Relaxed structures: Fm-3m ErAs(100) on Fm-3m BaTe(100)

8 cells of ErAs(100) on 5 of BaTe(100), with [010] along [01-3]; the film is strained by −3.3% and −3.3% in the plane and +1.0% along its normal. The learned potential PET-MAD placed the film on the substrate, for up to three pairs of terminations. DFT then relaxed up to 6 Å on each side of the interface, with the rest of the substrate held and the rest of the film rigid, and the same atoms of each slab alone.

The interface (40 As, 30 Ba, 40 Er and 30 Te atoms), relaxed in r2SCAN+rVV10:
140
Lattice="4.9642 9.9285 0 -9.9285 4.9642 0 0 0 46.08" pbc="T T F"
Te -9.924 4.969 6.649
Te -4.959 4.969 6.649
Te 0.005 4.969 6.649
Te -4.959 9.933 6.649
Te 0.005 9.933 6.649
Ba -2.476 2.485 6.728
Ba -7.44 7.449 6.728
Ba -2.476 7.449 6.728
Ba 2.488 7.449 6.728
Ba -2.476 12.414 6.728
Te -2.478 2.489 10.15
Ba -9.922 4.97 10.129
Ba -4.958 4.97 10.129
Ba 0.006 4.97 10.129
Te -7.443 7.453 10.15
Te -2.478 7.453 10.15
Te 2.486 7.453 10.15
Ba -4.958 9.934 10.129
Ba 0.007 9.934 10.129
Te -2.478 12.417 10.15
Te 0 0 13.651
Ba -2.482 2.482 13.651
Te -4.964 4.964 13.651
Te 0 4.964 13.651
Ba -7.446 7.446 13.651
Ba -2.482 7.446 13.651
Ba 2.482 7.446 13.651
Te -4.964 9.928 13.651
Te 0 9.928 13.651
Ba -2.482 12.411 13.651
Ba 0 0 17.162
Te -2.482 2.482 17.162
Ba -4.964 4.964 17.162
Ba 0 4.964 17.162
Te -7.446 7.446 17.162
Te -2.482 7.446 17.162
Te 2.482 7.446 17.162
Ba -4.964 9.928 17.162
Ba 0 9.928 17.162
Te -2.482 12.411 17.162
Te -0.013 4.962 20.622
Ba -2.479 12.404 20.629
Te 0.003 0.006 20.679
Ba -2.486 2.468 20.688
Te -4.964 4.959 20.682
Ba -2.503 7.439 20.691
Ba -7.447 7.456 20.692
Ba 2.47 7.453 20.686
Te -4.98 9.932 20.708
Te -0.007 9.912 20.702
Te -2.437 12.402 24.037
Ba -0.051 4.981 24.074
Te -2.383 2.422 24.226
Ba -4.947 4.887 24.172
Ba -9.838 5.004 24.151
Te -2.585 7.322 24.221
Te 2.384 7.483 24.221
Te -7.471 7.572 24.239
Ba -0.04 9.859 24.203
Ba -5.033 9.993 24.194
Er -1.69 2.414 27.415
As -0.318 4.874 27.424
As -4.149 3.731 27.519
As -9.138 6.033 27.517
Er -2.779 6.212 27.525
Er -7.78 8.487 27.483
As -5.284 7.335 27.559
Er 0.98 7.344 27.595
As -1.498 8.682 27.586
As 2.086 9.858 27.553
As -6.488 10.97 27.585
Er -6.637 4.869 27.818
As -2.887 12.313 27.753
Er -5.372 13.494 27.84
Er -4.019 9.811 27.91
Er -0.378 11.165 27.86
As -1.616 2.408 30.439
Er -0.35 4.861 30.428
Er -4.062 3.67 30.494
Er -9.085 6.127 30.49
As -2.813 6.129 30.462
Er -5.319 7.343 30.504
As 0.906 7.339 30.48
As -7.814 8.566 30.456
Er -1.559 8.584 30.524
Er 2.119 9.851 30.5
Er -6.576 11.035 30.52
As -6.582 4.885 30.568
As -4.064 9.815 30.615
As -0.35 11.106 30.591
Er -2.851 12.325 30.594
As -5.351 13.548 30.582
Er -1.598 2.39 33.404
As -4.08 3.631 33.404
Er -6.562 4.872 33.404
As -0.357 4.872 33.404
As -9.045 6.113 33.404
Er -2.839 6.113 33.404
As -5.322 7.354 33.404
Er 0.884 7.354 33.404
Er -7.804 8.595 33.404
As -1.598 8.595 33.404
Er -4.08 9.836 33.404
As 2.125 9.836 33.404
As -6.563 11.077 33.404
Er -0.357 11.077 33.404
As -2.839 12.318 33.404
Er -5.322 13.559 33.404
As -1.599 2.391 36.313
Er -4.08 3.632 36.345
As -6.563 4.873 36.313
Er -0.357 4.873 36.345
Er -9.044 6.114 36.345
As -2.84 6.114 36.313
Er -5.321 7.355 36.345
As 0.883 7.355 36.313
As -7.804 8.596 36.313
Er -1.598 8.596 36.345
As -4.081 9.837 36.313
Er 2.125 9.837 36.345
Er -6.562 11.078 36.345
As -0.358 11.078 36.313
Er -2.839 12.319 36.345
As -5.322 13.56 36.313
Er -1.599 2.392 39.166
Er -6.563 4.874 39.166
Er -2.84 6.115 39.166
Er 0.883 7.356 39.166
Er -7.804 8.598 39.166
Er -4.081 9.838 39.166
Er -0.358 11.08 39.166
Er -5.322 13.562 39.166
As -4.08 3.633 39.341
As -0.357 4.874 39.341
As -9.044 6.115 39.341
As -5.321 7.356 39.341
As -1.598 8.597 39.341
As 2.125 9.838 39.341
As -6.562 11.079 39.341
As -2.839 12.32 39.341

The strained slab of Fm-3m ErAs(100) alone (40 As and 40 Er atoms), relaxed in r2SCAN+rVV10:
80
Lattice="4.9642 9.9285 0 -9.9285 4.9642 0 0 0 25.6" pbc="T T F"
As -4.09 3.628 6.952
As -0.367 4.87 6.952
As -9.054 6.111 6.952
As -5.331 7.352 6.952
As -1.608 8.593 6.952
As 2.115 9.834 6.953
As -6.572 11.075 6.952
As -2.849 12.316 6.953
Er -1.608 2.387 7.131
Er -6.572 4.87 7.131
Er -2.849 6.111 7.131
Er 0.874 7.352 7.131
Er -7.813 8.593 7.131
Er -4.09 9.834 7.131
Er -0.367 11.075 7.131
Er -5.331 13.557 7.131
As -1.608 2.387 9.934
Er -4.09 3.628 9.903
As -6.572 4.87 9.934
Er -0.367 4.87 9.903
Er -9.054 6.111 9.903
As -2.849 6.111 9.934
Er -5.331 7.351 9.903
As 0.874 7.352 9.934
As -7.813 8.593 9.934
Er -1.608 8.593 9.902
As -4.09 9.834 9.934
Er 2.115 9.834 9.903
Er -6.572 11.075 9.903
As -0.367 11.075 9.934
Er -2.849 12.316 9.903
As -5.331 13.557 9.934
Er -1.608 2.387 12.803
As -4.09 3.628 12.803
Er -6.572 4.869 12.803
As -0.367 4.869 12.803
As -9.054 6.111 12.803
Er -2.849 6.111 12.803
As -5.331 7.351 12.803
Er 0.874 7.351 12.803
Er -7.813 8.593 12.803
As -1.608 8.593 12.803
Er -4.09 9.834 12.803
As 2.115 9.834 12.803
As -6.572 11.075 12.803
Er -0.367 11.075 12.803
As -2.849 12.316 12.803
Er -5.331 13.557 12.803
As -1.608 2.388 15.712
Er -4.089 3.629 15.744
As -6.572 4.87 15.712
Er -0.366 4.87 15.744
Er -9.053 6.111 15.744
As -2.849 6.111 15.712
Er -5.33 7.352 15.744
As 0.874 7.352 15.712
As -7.813 8.593 15.712
Er -1.607 8.593 15.744
As -4.09 9.834 15.712
Er 2.116 9.834 15.744
Er -6.571 11.075 15.744
As -0.367 11.075 15.712
Er -2.848 12.316 15.744
As -5.331 13.557 15.712
Er -1.608 2.39 18.565
Er -6.572 4.872 18.565
Er -2.849 6.113 18.565
Er 0.874 7.354 18.565
Er -7.813 8.595 18.565
Er -4.09 9.836 18.565
Er -0.367 11.077 18.565
Er -5.331 13.559 18.565
As -4.089 3.63 18.74
As -0.366 4.872 18.74
As -9.054 6.112 18.74
As -5.33 7.354 18.74
As -1.607 8.595 18.74
As 2.116 9.836 18.74
As -6.572 11.077 18.74
As -2.848 12.318 18.74
